Relaxed structures from a DFT study of the (20-23)[1-210] symmetric tilt grain boundary in hcp Re

They can include metastable forms and reference structures, such as a clean host or a free molecule. Learned potentials proposed many of the starting structures, and made any amorphous part.

One form of the boundary (Re52), relaxed in r2SCAN:
{"group": "P2_1", "cell": {"a": 2.758, "b": 24.477, "c": 11.528, "beta": 96.87}, "sites": [["Re", "2a", 0.0065, 0.4819, 0.5081], ["Re", "2a", 0.0201, 0.2249, 0.5318], ["Re", "2a", 0.0237, 0.6298, 0.5357], ["Re", "2a", 0.0402, 0.3743, 0.5749], ["Re", "2a", 0.1129, 0.9854, 0.7302], ["Re", "2a", 0.1277, 0.8126, 0.7593], ["Re", "2a", 0.1452, 0.6339, 0.787], ["Re", "2a", 0.1497, 0.0926, 0.8004], ["Re", "2a", 0.1586, 0.3621, 0.8129], ["Re", "2a", 0.1687, 0.518, 0.8337], ["Re", "2a", 0.1817, 0.2511, 0.8608], ["Re", "2a", 0.2453, 0.8241, 0.9944], ["Re", "2a", 0.2639, 0.0869, 0.0301], ["Re", "2a", 0.2728, 0.6698, 0.0453], ["Re", "2a", 0.2753, 0.9344, 0.0546], ["Re", "2a", 0.2897, 0.5085, 0.0767], ["Re", "2a", 0.3036, 0.2342, 0.1041], ["Re", "2a", 0.323, 0.4008, 0.1424], ["Re", "2a", 0.3947, 0.9455, 0.294], ["Re", "2a", 0.3948, 0.679, 0.2902], ["Re", "2a", 0.4069, 0.7904, 0.3191], ["Re", "2a", 0.4096, 0.2142, 0.324], ["Re", "2a", 0.4209, 0.0555, 0.3473], ["Re", "2a", 0.4379, 0.4039, 0.3721], ["Re", "2a", 0.4497, 0.5632, 0.3946], ["Re", "2a", 0.475, 0.3056, 0.4415]]}

One form of the boundary (Re52), relaxed in r2SCAN:
{"group": "P2_1/c", "cell": {"a": 2.758, "b": 24.571, "c": 11.528, "beta": 96.87}, "sites": [["Re", "4e", 0.0028, 0.0819, 0.9854], ["Re", "4e", 0.1363, 0.1896, 0.059], ["Re", "4e", 0.1399, 0.5774, 0.7497], ["Re", "4e", 0.1456, 0.1827, 0.2862], ["Re", "4e", 0.1594, 0.0317, 0.3141], ["Re", "4e", 0.2436, 0.7294, 0.7802], ["Re", "4e", 0.2583, 0.1517, 0.6092], ["Re", "4e", 0.2734, 0.0409, 0.554], ["Re", "4e", 0.2923, 0.6137, 0.0753], ["Re", "4e", 0.3215, 0.7246, 0.0285], ["Re", "4e", 0.3738, 0.6049, 0.3191], ["Re", "4e", 0.4368, 0.5009, 0.3833], ["Re", "4e", 0.4413, 0.1606, 0.8607]]}

One form of the boundary (Re52), relaxed in r2SCAN:
{"group": "P2_1/c", "cell": {"a": 2.758, "b": 24.571, "c": 11.528, "beta": 96.87}, "sites": [["Re", "4e", 0.0586, 0.6606, 0.1393], ["Re", "4e", 0.0632, 0.0009, 0.6167], ["Re", "4e", 0.1262, 0.1049, 0.6809], ["Re", "4e", 0.1785, 0.2246, 0.9715], ["Re", "4e", 0.2076, 0.1137, 0.9247], ["Re", "4e", 0.2266, 0.5409, 0.446], ["Re", "4e", 0.2417, 0.6517, 0.3908], ["Re", "4e", 0.2563, 0.2294, 0.2198], ["Re", "4e", 0.3406, 0.5318, 0.6859], ["Re", "4e", 0.3544, 0.6827, 0.7138], ["Re", "4e", 0.3601, 0.0774, 0.2503], ["Re", "4e", 0.3638, 0.6896, 0.941], ["Re", "4e", 0.4971, 0.5819, 0.0146]]}

One form of the boundary (Re50), relaxed in r2SCAN:
{"group": "P2_1", "cell": {"a": 2.758, "b": 23.559, "c": 11.528, "beta": 96.87}, "sites": [["Re", "2a", 0.0517, 0.1572, 0.6643], ["Re", "2a", 0.0558, 0.8854, 0.64], ["Re", "2a", 0.0599, 0.3806, 0.5933], ["Re", "2a", 0.0743, 0.5613, 0.6254], ["Re", "2a", 0.0849, 0.9964, 0.7066], ["Re", "2a", 0.0856, 0.7291, 0.6809], ["Re", "2a", 0.1647, 0.2673, 0.6647], ["Re", "2a", 0.1902, 0.5475, 0.8608], ["Re", "2a", 0.2077, 0.7253, 0.9143], ["Re", "2a", 0.2092, 0.2794, 0.8984], ["Re", "2a", 0.2094, 0.0102, 0.948], ["Re", "2a", 0.2209, 0.848, 0.9664], ["Re", "2a", 0.2241, 0.4332, 0.9213], ["Re", "2a", 0.2433, 0.1262, 0.0021], ["Re", "2a", 0.3137, 0.6913, 0.1511], ["Re", "2a", 0.3246, 0.8574, 0.2131], ["Re", "2a", 0.3443, 0.4238, 0.1598], ["Re", "2a", 0.3574, 0.1392, 0.2266], ["Re", "2a", 0.362, 0.3098, 0.217], ["Re", "2a", 0.3661, 0.5817, 0.1901], ["Re", "2a", 0.3744, 0.9692, 0.277], ["Re", "2a", 0.4747, 0.1616, 0.4619], ["Re", "2a", 0.485, 0.5702, 0.423], ["Re", "2a", 0.4868, 0.9667, 0.5046], ["Re", "2a", 0.4982, 0.7989, 0.5324]]}

The cleaved cell (Re52), relaxed in r2SCAN:
52
Lattice="2.7583 0 0 -1.3791 11.4451 0 0 0 37.5708" pbc="T T F"
Re 0.313 0.55 7.105
Re 0.472 3.103 7.25
Re 1.844 5.329 7.97
Re 1.441 7.938 8.151
Re 0.368 10.258 8.713
Re 1.757 1.527 9.057
Re 0.385 3.78 9.759
Re 0.358 6.458 10.001
Re -1.038 8.718 10.62
Re -1.016 11.404 10.805
Re 1.746 2.278 11.646
Re 1.716 4.983 11.83
Re 0.343 7.228 12.607
Re 0.362 9.904 12.693
Re 0.366 0.734 13.424
Re 0.35 3.493 13.654
Re 1.694 5.729 14.534
Re -0.99 8.403 14.651
Re 0.451 10.651 15.232
Re 1.727 2 15.431
Re 0.228 4.112 16.363
Re 0.387 6.987 16.59
Re 0.367 0.422 17.137
Re -0.738 9.257 17.297
Re 1.578 2.538 18.159
Re 1.433 5.369 18.287
Re 0.744 11.091 19.284
Re 0.888 8.26 19.412
Re -0.049 3.534 20.273
Re -0.323 6.145 20.434
Re 1.077 1.264 20.981
Re -0.461 9.834 21.208
Re 1.038 7.722 22.14
Re 1.14 4.929 22.338
Re -0.301 2.68 22.92
Re 2.384 0.007 23.037
Re -0.339 9.216 23.917
Re -0.324 6.456 24.146
Re 1.052 4.181 24.877
Re 1.033 1.506 24.963
Re 1.026 10.705 25.74
Re 1.057 8 25.925
Re -0.326 5.681 26.766
Re -0.348 2.996 26.95
Re 1.047 0.736 27.569
Re -0.304 9.503 27.812
Re 1.068 7.25 28.513
Re 1.058 4.536 28.858
Re 2.13 2.215 29.42
Re 1.154 11.052 29.601
Re -0.218 8.825 30.321
Re -0.376 6.272 30.466

The cleaved cell (Re52), relaxed in r2SCAN:
52
Lattice="2.7583 0 0 -1.3791 11.4451 0 0 0 37.5708" pbc="T T F"
Re 0.432 3.215 6.848
Re 1.809 5.367 7.444
Re 1.495 7.947 7.593
Re 0.275 10.217 8.338
Re 1.797 1.464 8.361
Re 0.373 3.737 9.245
Re 0.307 6.479 9.483
Re 1.669 8.677 10.109
Re -1.038 11.424 10.284
Re 1.72 2.207 11.008
Re 1.691 4.997 11.311
Re 0.303 7.207 12.073
Re 0.322 9.914 12.16
Re 0.331 0.751 12.89
Re 0.316 3.47 13.083
Re 1.653 5.715 14.004
Re 1.737 8.398 14.131
Re 0.424 10.647 14.671
Re 1.684 1.999 14.894
Re 0.198 4.1 15.807
Re 0.357 6.965 16.055
Re 0.331 0.409 16.587
Re -0.748 9.256 16.754
Re 1.534 2.523 17.62
Re 1.409 5.345 17.751
Re 0.753 11.1 18.759
Re 0.886 8.272 18.869
Re -0.065 3.529 19.735
Re -0.328 6.152 19.882
Re 1.072 1.273 20.444
Re -0.471 9.845 20.664
Re 1.036 7.724 21.595
Re 1.133 4.934 21.773
Re -0.303 2.668 22.394
Re 2.385 0.003 22.503
Re -0.342 9.211 23.395
Re -0.336 6.471 23.584
Re 1.05 4.176 24.314
Re 1.033 1.481 24.438
Re 1.036 10.709 25.222
Re 1.046 8.004 25.37
Re -0.336 5.674 26.199
Re -0.332 3.014 26.308
Re 1.045 0.746 27.132
Re -0.335 9.473 27.271
Re 1.045 7.222 27.98
Re 1.045 4.483 28.252
Re 2.425 2.275 28.935
Re 1.048 10.954 29.164
Re -0.333 8.716 29.786
Re -0.335 6.183 29.896
Re 1.043 1.027 30.723
